Relaxed structures from a DFT study of interstitial H next to interstitial N in GaN (P63mc)

They can include metastable forms, forms that only their symmetry keeps from distorting, and reference structures, such as a clean host or a free molecule. Many lattices were held, and may come from another functional. Learned potentials proposed many of the starting structures, and made any amorphous part.

A supercell with the defect (36 Ga, 1 H and 37 N atoms, charge +1, net moment 1 μB), relaxed in r2SCAN:
74
Lattice="-7.9599 2.7574 5.1846 7.9599 -2.7574 5.1846 4.7759 8.2721 5.1846" pbc="T T T"
N -0.038 1.884 1.948
Ga -1.589 0.925 2.602
Ga 1.545 1.007 2.599
N 6.371 -1.834 4.544
N -0.011 3.678 4.538
N 3.192 3.67 4.541
N -1.594 0.909 4.558
N 1.583 0.941 4.551
N 4.782 0.924 4.553
N -3.185 3.664 4.551
Ga 4.81 -0.898 5.22
Ga -3.193 1.831 5.174
Ga -0.01 1.845 5.194
Ga 3.184 1.836 5.194
Ga 6.371 1.841 5.184
Ga -1.599 4.57 5.203
Ga 1.586 4.568 5.172
Ga 4.774 4.596 5.188
Ga 3.202 7.364 5.174
N -3.213 1.799 7.149
N -0.01 1.837 7.143
N 3.183 1.834 7.142
N 6.362 1.872 7.139
N -4.762 4.561 7.139
N -1.599 4.571 7.142
N 1.563 4.57 7.105
N 4.69 4.613 7.135
N 0.008 7.348 7.123
N 3.19 7.375 7.109
N 6.287 7.469 7.134
N 4.799 -0.905 7.155
N 7.511 4.922 7.481
Ga -1.599 6.413 7.727
Ga 1.63 6.408 7.682
Ga 0.02 9.211 7.735
Ga -1.579 0.905 7.789
Ga 1.59 0.932 7.79
Ga 4.77 0.919 7.787
Ga 7.945 0.942 7.78
Ga -3.172 3.665 7.788
Ga -0.011 3.669 7.782
Ga 3.133 3.668 7.775
Ga -4.733 6.372 7.783
Ga 4.76 6.452 7.769
Ga 6.162 3.629 7.873
Ga 7.848 6.748 7.944
N 1.684 6.378 9.614
N 1.592 0.922 9.735
N -0.001 3.682 9.732
N 3.19 3.658 9.724
N 9.559 3.67 9.708
N -1.604 6.422 9.701
N 4.809 6.426 9.719
N -3.17 9.186 9.739
N -0.002 9.185 9.7
N 6.335 3.656 9.791
N 7.962 6.497 9.833
Ga 0.05 7.288 10.014
Ga 1.605 4.573 10.346
Ga 7.949 4.606 10.331
Ga 3.224 7.334 10.338
Ga 0.002 1.843 10.37
Ga 3.185 1.827 10.371
Ga 4.753 4.601 10.387
Ga 6.343 7.39 10.413
Ga -1.586 10.115 10.372
H 1.223 8.096 11.808
N 0.597 7.284 11.919
N 1.633 4.501 12.304
N 4.777 4.593 12.329
N 3.286 7.334 12.309
N 6.388 7.372 12.341
Ga 1.864 6.242 13
Ga 4.85 6.422 12.981

A supercell with the defect (36 Ga, 1 H and 37 N atoms, charge +1, net moment 1 μB), relaxed in HSE06:
74
Lattice="-7.9599 2.7574 5.1846 7.9599 -2.7574 5.1846 4.7759 8.2721 5.1846" pbc="T T T"
N -0.036 1.882 1.949
Ga -1.589 0.925 2.6
Ga 1.545 1.003 2.597
N 6.371 -1.834 4.544
N -0.011 3.678 4.539
N 3.192 3.67 4.541
N -1.595 0.91 4.558
N 1.583 0.94 4.551
N 4.782 0.924 4.553
N -3.185 3.664 4.551
Ga 4.809 -0.898 5.219
Ga -3.193 1.832 5.172
Ga -0.01 1.845 5.193
Ga 3.184 1.836 5.193
Ga 6.371 1.842 5.184
Ga -1.599 4.572 5.201
Ga 1.586 4.568 5.172
Ga 4.774 4.596 5.187
Ga 3.203 7.365 5.175
N -0.01 1.837 7.143
N 3.183 1.834 7.142
N 6.362 1.873 7.141
N -4.763 4.561 7.139
N -1.599 4.572 7.142
N 1.564 4.571 7.106
N 4.693 4.612 7.136
N 0.008 7.348 7.126
N 3.189 7.374 7.11
N 6.29 7.466 7.136
N 4.798 -0.905 7.154
N -3.215 1.798 7.15
N 7.517 4.918 7.479
Ga -1.6 6.413 7.727
Ga 1.631 6.407 7.684
Ga 0.019 9.212 7.733
Ga -1.579 0.906 7.789
Ga 1.589 0.932 7.79
Ga 4.77 0.918 7.786
Ga 7.945 0.94 7.78
Ga -3.172 3.666 7.787
Ga -0.011 3.67 7.781
Ga 3.135 3.668 7.773
Ga -4.734 6.372 7.782
Ga 4.759 6.452 7.769
Ga 6.163 3.629 7.873
Ga 7.848 6.744 7.944
N 1.681 6.38 9.616
N 1.591 0.923 9.735
N -0.001 3.682 9.732
N 3.19 3.658 9.724
N 9.559 3.67 9.708
N -1.601 6.423 9.701
N 4.808 6.427 9.72
N -3.171 9.186 9.739
N -0.002 9.186 9.699
N 6.336 3.657 9.79
N 7.961 6.497 9.832
Ga 0.051 7.29 10.011
Ga 1.605 4.573 10.345
Ga 7.949 4.606 10.334
Ga 3.223 7.334 10.337
Ga 0.002 1.844 10.37
Ga 3.185 1.827 10.37
Ga 4.753 4.6 10.387
Ga 6.344 7.39 10.413
Ga -1.587 10.115 10.371
H 1.222 8.097 11.813
N 0.596 7.287 11.921
N 1.633 4.505 12.305
N 4.777 4.593 12.33
N 3.283 7.333 12.31
N 6.387 7.372 12.341
Ga 1.865 6.242 13.001
Ga 4.849 6.423 12.979

A supercell with the defect (36 Ga, 1 H and 37 N atoms, charge +1, net moment 1 μB), relaxed in PBEsol:
74
Lattice="-7.9599 2.7574 5.1846 7.9599 -2.7574 5.1846 4.7759 8.2721 5.1846" pbc="T T T"
N -0.039 1.884 1.948
Ga -1.59 0.925 2.602
Ga 1.544 1.008 2.599
N 6.37 -1.834 4.544
N -0.012 3.678 4.539
N 3.193 3.669 4.542
N -1.594 0.909 4.557
N 1.582 0.941 4.551
N 4.781 0.924 4.553
N -3.186 3.663 4.551
Ga 4.809 -0.898 5.22
Ga -3.194 1.83 5.172
Ga -0.011 1.845 5.195
Ga 3.183 1.835 5.195
Ga 6.37 1.84 5.185
Ga -1.6 4.571 5.202
Ga 1.586 4.568 5.172
Ga 4.774 4.595 5.189
Ga 3.201 7.363 5.174
N -3.217 1.793 7.148
N -0.011 1.836 7.143
N 3.182 1.833 7.142
N 6.362 1.874 7.139
N -4.763 4.559 7.139
N -1.6 4.569 7.142
N 1.563 4.569 7.105
N 4.691 4.614 7.135
N 0.008 7.347 7.12
N 3.188 7.374 7.109
N 6.283 7.472 7.134
N 4.798 -0.904 7.155
N 7.519 4.924 7.48
Ga -1.599 6.412 7.726
Ga 1.629 6.408 7.681
Ga 0.019 9.21 7.733
Ga -1.58 0.905 7.791
Ga 1.589 0.932 7.791
Ga 4.771 0.921 7.787
Ga 7.943 0.942 7.781
Ga -3.174 3.662 7.789
Ga -0.012 3.669 7.782
Ga 3.135 3.668 7.775
Ga -4.732 6.37 7.784
Ga 4.758 6.452 7.769
Ga 6.171 3.636 7.869
Ga 7.841 6.745 7.944
N 1.683 6.377 9.615
N 1.591 0.922 9.736
N -0.002 3.681 9.732
N 3.19 3.657 9.723
N 9.56 3.669 9.706
N -1.602 6.422 9.701
N 4.808 6.426 9.719
N -3.171 9.186 9.74
N -0.003 9.185 9.699
N 6.334 3.655 9.79
N 7.961 6.499 9.835
Ga 0.051 7.288 10.014
Ga 1.604 4.571 10.346
Ga 7.948 4.605 10.325
Ga 3.223 7.334 10.338
Ga 0.001 1.842 10.371
Ga 3.185 1.826 10.372
Ga 4.752 4.6 10.387
Ga 6.341 7.391 10.414
Ga -1.587 10.114 10.373
H 1.244 8.121 11.81
N 0.607 7.293 11.922
N 1.633 4.498 12.303
N 4.776 4.592 12.329
N 3.287 7.334 12.308
N 6.387 7.372 12.341
Ga 1.868 6.237 12.999
Ga 4.851 6.421 12.982

A supercell with the defect (36 Ga, 1 H and 37 N atoms, charge +1, net moment 1 μB), relaxed in RPBE:
74
Lattice="-7.9599 2.7574 5.1846 7.9599 -2.7574 5.1846 4.7759 8.2721 5.1846" pbc="T T T"
N -0.041 1.886 1.948
Ga -1.588 0.923 2.604
Ga 1.542 1.011 2.599
N 6.371 -1.834 4.543
N -0.012 3.678 4.538
N 3.192 3.67 4.542
N -1.594 0.908 4.559
N 1.582 0.942 4.55
N 4.781 0.924 4.553
N -3.186 3.663 4.551
Ga 4.812 -0.898 5.222
Ga -3.194 1.83 5.173
Ga -0.011 1.845 5.195
Ga 3.184 1.835 5.195
Ga 6.37 1.84 5.184
Ga -1.6 4.569 5.203
Ga 1.586 4.568 5.171
Ga 4.774 4.596 5.189
Ga 3.201 7.364 5.174
N -3.213 1.796 7.147
N -0.011 1.836 7.143
N 3.183 1.833 7.142
N 6.363 1.873 7.138
N -4.762 4.558 7.138
N -1.599 4.569 7.143
N 1.561 4.568 7.104
N 4.689 4.614 7.134
N 0.007 7.348 7.12
N 3.189 7.375 7.109
N 6.282 7.474 7.133
N 4.801 -0.904 7.156
N 7.514 4.927 7.482
Ga -1.599 6.412 7.725
Ga 1.629 6.407 7.677
Ga 0.021 9.211 7.733
Ga -1.58 0.904 7.789
Ga 1.589 0.933 7.792
Ga 4.772 0.92 7.787
Ga 7.942 0.943 7.781
Ga -3.172 3.662 7.789
Ga -0.012 3.668 7.783
Ga 3.133 3.667 7.775
Ga -4.732 6.368 7.784
Ga 4.76 6.452 7.769
Ga 6.166 3.631 7.87
Ga 7.845 6.755 7.947
N 1.686 6.375 9.613
N 1.591 0.922 9.736
N -0.002 3.681 9.732
N 3.19 3.656 9.724
N 9.557 3.67 9.709
N -1.606 6.421 9.701
N 4.811 6.425 9.718
N -3.171 9.186 9.741
N -0.004 9.185 9.7
N 6.335 3.654 9.792
N 7.963 6.499 9.839
Ga 0.049 7.287 10.007
Ga 1.604 4.572 10.347
Ga 7.947 4.606 10.324
Ga 3.223 7.333 10.339
Ga 0.002 1.842 10.37
Ga 3.185 1.826 10.371
Ga 4.751 4.6 10.387
Ga 6.341 7.392 10.414
Ga -1.586 10.113 10.373
H 1.233 8.112 11.81
N 0.606 7.291 11.92
N 1.631 4.497 12.303
N 4.775 4.593 12.329
N 3.29 7.334 12.309
N 6.389 7.374 12.342
Ga 1.87 6.236 13.004
Ga 4.854 6.42 12.983
